Relaxed surfaces of YAl2Si2 (P-3m1)

Miller indices refer to the conventional cell with roughly a = 4.2 Å, c = 6.6 Å. A slab's termination, or an adsorbate's site, needn't be the most stable one. Unless it was free, the lattice is the bulk crystal's, which may come from another functional.

A (01-11) slab (6 Al, 6 Si and 3 Y atoms), relaxed in r2SCAN:
15
Lattice="4.1786 0 0 -2.0893 7.5443 0 0 0 23.6119" pbc="T T F"
Al 2.089 4.359 8.052
Si 0 5.533 8.353
Si 2.089 2.035 8.676
Y 0 0.031 8.808
Al 0 3.18 9.576
Al 0 6.046 10.822
Si 2.089 7.174 11.619
Y 2.089 1.736 11.806
Si 0 3.842 11.993
Al 2.089 4.97 12.79
Al 0 0.292 14.036
Y 0 3.44 14.804
Si 2.089 1.436 14.936
Si 2.089 5.483 15.259
Al 0 6.657 15.56

A (01-11) slab with H added as an adsorbate (12 Al, 1 H, 12 Si and 6 Y atoms), relaxed in r2SCAN with the first 18 atoms held:
31
Lattice="2.0893 7.5443 0 -8.3571 0 0 0 0 23.6119" pbc="T T F"
Al -6.268 4.359 6.802
Al -2.089 4.359 6.802
Si -4.179 5.533 7.103
Si 0 5.533 7.103
Si -6.268 2.035 7.426
Si -2.089 2.035 7.426
Y -4.179 0.031 7.558
Y 0 0.031 7.558
Al -4.179 3.18 8.326
Al 0 3.18 8.326
Al -4.179 6.046 9.572
Al 0 6.046 9.572
Si -6.268 7.174 10.369
Si -2.089 7.174 10.369
Y -6.268 1.736 10.556
Y -2.089 1.736 10.556
Si -4.179 3.842 10.743
Si 0 3.842 10.743
Al -6.272 4.979 11.585
Al -2.087 4.982 11.587
Al -4.133 0.238 12.822
Al -0.048 0.236 12.821
Si -6.268 1.381 13.649
Si -2.091 1.415 13.609
Y -4.176 3.422 13.584
Y -0.004 3.41 13.565
Si -6.325 5.475 14.036
Si -2.033 5.478 14.036
Al -4.179 6.582 14.255
Al 0 6.758 14.835
H -0.004 6.874 16.422

A (01-11) slab with N added as an adsorbate (12 Al, 1 N, 12 Si and 6 Y atoms), relaxed in r2SCAN with the first 18 atoms held:
31
Lattice="2.0893 7.5443 0 -8.3571 0 0 0 0 23.6119" pbc="T T F"
Al -6.268 4.359 6.802
Al -2.089 4.359 6.802
Si -4.179 5.533 7.103
Si 0 5.533 7.103
Si -6.268 2.035 7.426
Si -2.089 2.035 7.426
Y -4.179 0.031 7.558
Y 0 0.031 7.558
Al -4.179 3.18 8.326
Al 0 3.18 8.326
Al -4.179 6.046 9.572
Al 0 6.046 9.572
Si -6.268 7.174 10.369
Si -2.089 7.174 10.369
Y -6.268 1.736 10.556
Y -2.089 1.736 10.556
Si -4.179 3.842 10.743
Si 0 3.842 10.743
Al -6.232 4.982 11.535
Al -2.06 4.971 11.56
Al -0.035 0.237 12.737
N -7.083 1.52 12.743
Al -3.937 0.2 12.83
Y 0.245 3.32 13.559
Y -3.961 3.45 13.602
Si -1.97 1.428 13.759
Si -5.837 1.369 14.003
Si -6.076 5.528 13.983
Si -1.861 5.386 14.062
Al -3.924 6.573 14.53
Al 0.176 6.649 14.481

A (01-11) slab with N added as an adsorbate (12 Al, 1 N, 12 Si and 6 Y atoms), relaxed in r2SCAN with the first 18 atoms held:
31
Lattice="2.0893 7.5443 0 -8.3571 0 0 0 0 23.6119" pbc="T T F"
Al -6.268 4.359 6.802
Al -2.089 4.359 6.802
Si -4.179 5.533 7.103
Si 0 5.533 7.103
Si -6.268 2.035 7.426
Si -2.089 2.035 7.426
Y -4.179 0.031 7.558
Y 0 0.031 7.558
Al -4.179 3.18 8.326
Al 0 3.18 8.326
Al -4.179 6.046 9.572
Al 0 6.046 9.572
Si -6.268 7.174 10.369
Si -2.089 7.174 10.369
Y -6.268 1.736 10.556
Y -2.089 1.736 10.556
Si -4.179 3.842 10.743
Si 0 3.842 10.743
Al -2.086 4.969 11.536
Al -6.269 4.96 11.587
Al 0.017 0.238 12.806
Al -4.188 0.278 12.786
Y -4.122 3.421 13.547
Si -2.05 1.356 13.741
Si -6.259 1.501 13.652
Y 0.014 3.554 13.713
Si -6.157 5.476 14.046
Si -2.212 5.52 13.966
Al -4.187 6.76 14.439
Al -0.202 6.655 14.644
N 0.807 5.219 15.02

A (01-11) slab (12 Al, 12 Si and 6 Y atoms), relaxed in r2SCAN with the first 18 atoms held:
30
Lattice="2.0893 7.5443 0 -8.3571 0 0 0 0 23.6119" pbc="T T F"
Al -6.268 4.359 6.802
Al -2.089 4.359 6.802
Si -4.179 5.533 7.103
Si 0 5.533 7.103
Si -6.268 2.035 7.426
Si -2.089 2.035 7.426
Y -4.179 0.031 7.558
Y 0 0.031 7.558
Al -4.179 3.18 8.326
Al 0 3.18 8.326
Al -4.179 6.046 9.572
Al 0 6.046 9.572
Si -6.268 7.174 10.369
Si -2.089 7.174 10.369
Y -6.268 1.736 10.556
Y -2.089 1.736 10.556
Si -4.179 3.842 10.743
Si 0 3.842 10.743
Al -6.272 4.982 11.568
Al -2.092 4.981 11.567
Al -4.182 0.3 12.795
Al -0.004 0.304 12.797
Y -4.182 3.442 13.559
Y -0.005 3.44 13.558
Si -6.273 1.445 13.712
Si -2.095 1.444 13.714
Si -6.274 5.494 14.037
Si -2.093 5.489 14.038
Al -4.181 6.668 14.336
Al -0.007 6.669 14.34
